Relaxed structures from a DFT study of BI3 adsorbed on bare Cu(111)

They can include metastable forms and reference structures, such as a clean host or a free molecule. Learned potentials proposed many of the starting structures, and made any amorphous part.

A slab (BCu64I3), relaxed in r2SCAN+rVV10 with the first 32 atoms held:
68
Lattice="10.07 0 0 -5.035 8.7209 0 0 0 27" pbc="T T F"
Cu 0 1.454 5
Cu 2.518 1.454 5
Cu 5.035 1.454 5
Cu 7.553 1.454 5
Cu -1.259 3.634 5
Cu 1.259 3.634 5
Cu 3.776 3.634 5
Cu 6.294 3.634 5
Cu -2.518 5.814 5
Cu 0 5.814 5
Cu 2.518 5.814 5
Cu 5.035 5.814 5
Cu -3.776 7.994 5
Cu -1.259 7.994 5
Cu 1.259 7.994 5
Cu 3.776 7.994 5
Cu 1.259 0.727 7.056
Cu 3.776 0.727 7.056
Cu 6.294 0.727 7.056
Cu 8.811 0.727 7.056
Cu 0 2.907 7.056
Cu 2.518 2.907 7.056
Cu 5.035 2.907 7.056
Cu 7.553 2.907 7.056
Cu -1.259 5.087 7.056
Cu 1.259 5.087 7.056
Cu 3.776 5.087 7.056
Cu 6.294 5.087 7.056
Cu -2.518 7.267 7.056
Cu 0 7.267 7.056
Cu 2.518 7.267 7.056
Cu 5.035 7.267 7.056
Cu 3.747 2.195 9.04
Cu 2.47 0.021 9.107
Cu 5.001 0.017 9.087
Cu 7.533 0.01 9.111
Cu 10.041 0.018 9.107
Cu 1.226 2.208 9.143
Cu 6.259 2.198 9.093
Cu 8.794 2.193 9.112
Cu -0.019 4.378 9.113
Cu 2.493 4.372 9.114
Cu 5 4.374 9.097
Cu 7.518 4.378 9.089
Cu 1.226 6.543 9.109
Cu -1.279 6.552 9.108
Cu 3.732 6.561 9.132
Cu 6.257 6.573 9.097
Cu 5.024 1.46 11.145
Cu 7.5 1.487 11.12
Cu -1.332 3.661 11.112
Cu 6.255 3.657 11.147
Cu -2.578 5.831 11.116
Cu 5.003 5.814 11.111
Cu -1.307 8.03 11.127
Cu 1.208 8.027 11.109
Cu -0.047 1.505 11.171
Cu 2.491 1.475 11.154
Cu 3.764 3.645 11.165
Cu 1.213 3.66 11.195
Cu 2.493 5.838 11.165
Cu -0.098 5.863 11.159
Cu -3.803 7.999 11.165
Cu 3.714 8.014 11.161
B 3.793 2.155 12.528
I 9.991 0.016 13.379
I 1.133 5.327 13.39
I 3.684 2.128 14.623

A slab (BCu64I3), relaxed in rev-vdW-DF2 with the first 32 atoms held:
68
Lattice="10.204 0 0 -5.102 8.8369 0 0 0 27.3591" pbc="T T F"
Cu 0 1.473 5.066
Cu 2.551 1.473 5.066
Cu 5.102 1.473 5.066
Cu 7.653 1.473 5.066
Cu -1.276 3.682 5.066
Cu 1.276 3.682 5.066
Cu 3.826 3.682 5.066
Cu 6.378 3.682 5.066
Cu -2.551 5.891 5.066
Cu 0 5.891 5.066
Cu 2.551 5.891 5.066
Cu 5.102 5.891 5.066
Cu -3.826 8.1 5.066
Cu -1.276 8.1 5.066
Cu 1.276 8.1 5.066
Cu 3.826 8.1 5.066
Cu 1.276 0.737 7.15
Cu 3.826 0.737 7.15
Cu 6.378 0.737 7.15
Cu 8.928 0.737 7.15
Cu 0 2.946 7.15
Cu 2.551 2.946 7.15
Cu 5.102 2.946 7.15
Cu 7.653 2.946 7.15
Cu -1.276 5.155 7.15
Cu 1.276 5.155 7.15
Cu 3.826 5.155 7.15
Cu 6.378 5.155 7.15
Cu -2.551 7.364 7.15
Cu 0 7.364 7.15
Cu 2.552 7.364 7.15
Cu 5.102 7.364 7.15
Cu 2.523 0.003 9.239
Cu 5.072 0.019 9.22
Cu 7.612 0.017 9.212
Cu 10.18 0.012 9.213
Cu 1.239 2.232 9.211
Cu 3.8 2.222 9.215
Cu 6.344 2.223 9.206
Cu 8.897 2.238 9.212
Cu -0.035 4.435 9.22
Cu 2.516 4.434 9.215
Cu 5.074 4.44 9.216
Cu 7.63 4.442 9.239
Cu -1.307 6.647 9.2
Cu 3.804 6.647 9.211
Cu 6.348 6.644 9.221
Cu 1.236 6.65 9.232
Cu -0.045 1.494 11.261
Cu 2.504 1.507 11.26
Cu 5.062 1.511 11.272
Cu 7.609 1.496 11.259
Cu -1.325 3.657 11.31
Cu 1.25 3.7 11.279
Cu 3.786 3.703 11.28
Cu 6.325 3.693 11.256
Cu -2.575 5.922 11.283
Cu -0.053 5.926 11.276
Cu 2.523 5.912 11.261
Cu 5.052 5.904 11.282
Cu -1.309 8.114 11.295
Cu 1.274 8.14 11.303
Cu 3.779 8.126 11.263
Cu -3.905 8.158 11.307
B -1.325 6.642 12.924
I -0.4 4.663 13.827
I -3.544 6.754 13.805
I -0.161 8.431 13.878

A slab (BCu64I3), relaxed in vdW-DF2 with the first 32 atoms held:
68
Lattice="10.6168 0 0 -5.3084 9.1944 0 0 0 28.4661" pbc="T T F"
Cu 0 1.533 5.271
Cu 2.655 1.533 5.271
Cu 5.308 1.533 5.271
Cu 7.963 1.533 5.271
Cu -1.327 3.831 5.271
Cu 1.327 3.831 5.271
Cu 3.981 3.831 5.271
Cu 6.636 3.831 5.271
Cu -2.655 6.13 5.271
Cu 0 6.13 5.271
Cu 2.655 6.13 5.271
Cu 5.308 6.13 5.271
Cu -3.981 8.428 5.271
Cu -1.327 8.428 5.271
Cu 1.327 8.428 5.271
Cu 3.981 8.428 5.271
Cu 1.327 0.766 7.439
Cu 3.981 0.766 7.439
Cu 6.636 0.766 7.439
Cu 9.289 0.766 7.439
Cu 0 3.065 7.439
Cu 2.655 3.065 7.439
Cu 5.308 3.065 7.439
Cu 7.963 3.065 7.439
Cu -1.327 5.363 7.439
Cu 1.327 5.363 7.439
Cu 3.981 5.363 7.439
Cu 6.636 5.363 7.439
Cu -2.655 7.662 7.439
Cu 0 7.662 7.439
Cu 2.655 7.662 7.439
Cu 5.308 7.662 7.439
Cu 5.276 0.01 9.579
Cu 1.307 2.311 9.565
Cu 3.964 2.316 9.565
Cu 6.61 2.308 9.557
Cu 9.265 2.321 9.579
Cu -2.666 4.617 9.6
Cu -0.034 4.615 9.596
Cu 2.638 4.614 9.573
Cu 5.288 4.641 9.605
Cu -3.98 6.897 9.641
Cu -1.345 6.92 9.58
Cu 1.28 6.901 9.602
Cu 3.974 6.911 9.61
Cu -2.693 9.192 9.614
Cu 2.658 9.189 9.583
Cu 5.286 9.183 9.59
Cu 7.906 1.544 11.7
Cu -0.007 1.56 11.678
Cu 2.629 1.582 11.718
Cu 5.284 1.576 11.716
Cu 1.323 3.834 11.715
Cu 3.95 3.838 11.729
Cu 6.601 3.821 11.704
Cu 2.588 6.118 11.698
Cu -1.344 8.528 11.744
Cu 1.293 8.46 11.694
Cu -1.353 3.757 11.754
Cu -2.592 6.122 11.83
Cu -0.023 6.135 11.834
Cu 5.309 6.085 11.789
Cu -3.988 8.474 11.764
Cu 3.894 8.474 11.769
B -1.26 6.09 13.522
I 5.096 7.662 14.123
I -1.462 4.242 14.807
I -1.111 7.958 14.789

A slab (BCu64I3), relaxed in rev-vdW-DF2 with the first 32 atoms held:
68
Lattice="10.204 0 0 -5.102 8.8369 0 0 0 27.3591" pbc="T T F"
Cu 0 1.473 5.066
Cu 2.551 1.473 5.066
Cu 5.102 1.473 5.066
Cu 7.653 1.473 5.066
Cu -1.276 3.682 5.066
Cu 1.276 3.682 5.066
Cu 3.826 3.682 5.066
Cu 6.378 3.682 5.066
Cu -2.551 5.891 5.066
Cu 0 5.891 5.066
Cu 2.551 5.891 5.066
Cu 5.102 5.891 5.066
Cu -3.826 8.1 5.066
Cu -1.276 8.1 5.066
Cu 1.276 8.1 5.066
Cu 3.826 8.1 5.066
Cu 1.276 0.737 7.15
Cu 3.826 0.737 7.15
Cu 6.378 0.737 7.15
Cu 8.928 0.737 7.15
Cu 0 2.946 7.15
Cu 2.551 2.946 7.15
Cu 5.102 2.946 7.15
Cu 7.653 2.946 7.15
Cu -1.276 5.155 7.15
Cu 1.276 5.155 7.15
Cu 3.826 5.155 7.15
Cu 6.378 5.155 7.15
Cu -2.551 7.364 7.15
Cu 0 7.364 7.15
Cu 2.552 7.364 7.15
Cu 5.102 7.364 7.15
Cu 2.536 0.006 9.224
Cu 5.073 0.003 9.222
Cu 7.607 0.004 9.219
Cu 10.174 0.017 9.189
Cu 1.234 2.223 9.211
Cu 3.794 2.242 9.228
Cu 6.357 2.216 9.218
Cu 8.904 2.224 9.191
Cu 2.528 4.438 9.217
Cu 5.061 4.44 9.225
Cu 7.629 4.435 9.217
Cu -0.027 4.456 9.235
Cu 3.794 6.647 9.232
Cu 6.332 6.639 9.238
Cu -1.296 6.651 9.224
Cu 1.254 6.64 9.253
Cu -0.027 1.511 11.315
Cu 2.497 1.497 11.258
Cu 5.064 1.506 11.25
Cu 7.603 1.517 11.318
Cu -1.321 3.692 11.278
Cu 1.228 3.683 11.25
Cu 3.785 3.658 11.319
Cu 6.351 3.697 11.257
Cu -2.592 5.901 11.257
Cu -0.052 5.868 11.316
Cu 2.508 5.901 11.294
Cu 5.098 5.931 11.321
Cu -3.878 8.139 11.275
Cu -1.358 8.148 11.313
Cu 3.794 8.128 11.292
Cu 1.26 8.152 11.326
B 8.897 0.767 12.67
I 3.833 5.133 13.541
I -0.091 7.362 13.527
I 8.853 0.686 14.773

A slab (BCu64I3), relaxed in vdW-DF2 with the first 32 atoms held:
68
Lattice="10.6168 0 0 -5.3084 9.1944 0 0 0 28.4661" pbc="T T F"
Cu 0 1.533 5.271
Cu 2.655 1.533 5.271
Cu 5.308 1.533 5.271
Cu 7.963 1.533 5.271
Cu -1.327 3.831 5.271
Cu 1.327 3.831 5.271
Cu 3.981 3.831 5.271
Cu 6.636 3.831 5.271
Cu -2.655 6.13 5.271
Cu 0 6.13 5.271
Cu 2.655 6.13 5.271
Cu 5.308 6.13 5.271
Cu -3.981 8.428 5.271
Cu -1.327 8.428 5.271
Cu 1.327 8.428 5.271
Cu 3.981 8.428 5.271
Cu 1.327 0.766 7.439
Cu 3.981 0.766 7.439
Cu 6.636 0.766 7.439
Cu 9.289 0.766 7.439
Cu 0 3.065 7.439
Cu 2.655 3.065 7.439
Cu 5.308 3.065 7.439
Cu 7.963 3.065 7.439
Cu -1.327 5.363 7.439
Cu 1.327 5.363 7.439
Cu 3.981 5.363 7.439
Cu 6.636 5.363 7.439
Cu -2.655 7.662 7.439
Cu 0 7.662 7.439
Cu 2.655 7.662 7.439
Cu 5.308 7.662 7.439
Cu 2.656 0 9.592
Cu 10.593 0.017 9.551
Cu 1.283 2.303 9.58
Cu 3.955 2.34 9.598
Cu 6.636 2.295 9.586
Cu 9.276 2.305 9.559
Cu -0.016 4.643 9.602
Cu 2.642 4.614 9.588
Cu 5.269 4.619 9.602
Cu 7.948 4.611 9.572
Cu -1.333 6.919 9.6
Cu 1.313 6.901 9.635
Cu 3.957 6.917 9.614
Cu 6.588 6.899 9.605
Cu -0.023 9.189 9.595
Cu 2.611 9.19 9.589
Cu 2.61 1.553 11.709
Cu 5.288 1.571 11.688
Cu -1.359 3.848 11.716
Cu 1.287 3.822 11.69
Cu 6.633 3.835 11.694
Cu -2.689 6.125 11.692
Cu 2.626 6.131 11.739
Cu -4.013 8.459 11.714
Cu -0.005 1.579 11.815
Cu 7.922 1.58 11.82
Cu 3.95 3.785 11.791
Cu -0.041 6.082 11.786
Cu 5.331 6.175 11.791
Cu -1.413 8.481 11.781
Cu 1.327 8.48 11.77
Cu 3.962 8.453 11.758
B 9.281 0.776 13.139
I 4.022 5.32 14.132
I -0.082 7.673 14.109
I 9.236 0.703 15.274
